Relaxed point defects in LaNiO2 (P4/mmm)

Each is one defect in a periodic cell, named by the atoms that it adds and removes. Nearby atoms may have rearranged, and its site needn't be the most stable one. Unless it was free, the lattice is the bulk crystal's, which may come from another functional.

One O vacancy (La16Ni16O31), relaxed in r2SCAN:
63
Lattice="-7.9105 0 6.7177 0 7.9105 6.7177 -15.821 15.821 13.4353" pbc="T T T"
O -1.907 0.078 1.679
Ni -1.837 1.978 1.679
La 0 3.975 3.375
O -3.955 1.978 5.038
Ni -5.927 5.933 5.038
O -3.955 5.933 5.038
Ni -1.983 5.933 5.038
O 0 5.933 5.038
La -7.91 7.914 6.722
La 0 7.891 6.702
O -9.817 3.877 8.397
Ni -9.883 5.91 8.397
O -7.91 5.939 8.397
Ni -5.938 5.91 8.397
O -3.955 5.933 8.397
O -5.931 7.895 8.397
Ni -9.887 9.888 8.397
O -7.91 9.888 8.397
Ni -5.934 9.888 8.397
O -3.977 9.888 8.397
La -11.864 7.925 10.075
La -7.91 7.914 10.072
La -3.957 7.925 10.075
La -11.864 11.851 10.075
La -3.957 11.851 10.075
O -9.897 7.91 11.744
O -5.924 7.91 11.744
O -7.91 9.888 11.727
O -9.897 11.866 11.744
O -5.924 11.866 11.744
O -13.834 7.91 11.768
O -11.866 9.888 11.756
Ni -9.883 9.888 11.757
Ni -5.938 9.888 11.757
O -13.834 11.866 11.768
Ni -13.837 13.843 11.756
O -11.866 13.843 11.756
Ni -9.894 13.843 11.756
O -7.91 13.843 11.756
La -11.867 7.925 13.437
La -15.821 11.862 13.44
La -11.867 11.851 13.437
La -7.91 11.885 13.419
O -13.842 11.881 15.115
O -15.821 13.837 15.115
O -11.866 13.843 15.115
Ni -17.793 13.866 15.115
Ni -13.848 13.866 15.115
O -9.89 15.806 15.115
O -13.914 15.9 15.115
Ni -13.984 17.799 15.115
O -11.844 17.799 15.115
La -15.821 11.862 16.79
La -15.821 15.802 16.81
O -17.808 15.82 18.486
Ni -17.793 17.799 18.473
O -15.821 17.799 18.502
Ni -13.848 17.799 18.473
O -17.808 19.777 18.486
La -19.774 15.835 20.155
La -19.774 19.762 20.155
O -21.824 19.698 21.832
O -17.8 19.792 21.832
